Relaxed crystal structures

Ba2CrO4 (P21/c), relaxed in HSE06:
{"group": "P2_1/c", "cell": {"a": 6.031, "b": 7.613, "c": 11.754, "beta": 117.29}, "sites": [["Ba", "4e", 0.0299, 0.0019, 0.3024], ["Ba", "4e", 0.3105, 0.6572, 0.5724], ["Cr", "4e", 0.3408, 0.2184, 0.5821], ["O", "4e", 0.1483, 0.1769, 0.1385], ["O", "4e", 0.242, 0.1828, 0.9288], ["O", "4e", 0.2869, 0.5062, 0.0701], ["O", "4e", 0.3427, 0.7309, 0.3246]]}

BaNpO4 (Pbcm), relaxed in HSE06:
{"group": "Pbcm", "cell": {"a": 5.693, "b": 8.131, "c": 8.202}, "sites": [["Ba", "4d", 0.4748, 0.2002, 0.25], ["Np", "4a", 0, 0, 0], ["O", "4c", 0.1488, 0.25, 0], ["O", "4d", 0.1218, 0.527, 0.25], ["O", "8e", 0.2896, 0.5731, 0.5687]]}

Ba2U2O7 (Imma), relaxed in HSE06:
{"group": "Imma", "cell": {"a": 8.153, "b": 11.306, "c": 8.201}, "sites": [["Ba", "4a", 0, 0, 0], ["Ba", "4c", 0.25, 0.25, 0.25], ["U", "4b", 0, 0, 0.5], ["U", "4d", 0.25, 0.25, 0.75], ["O", "4e", 0, 0.25, 0.8376], ["O", "8h", 0, 0.0925, 0.2858], ["O", "16j", 0.2042, 0.1192, 0.5683]]}
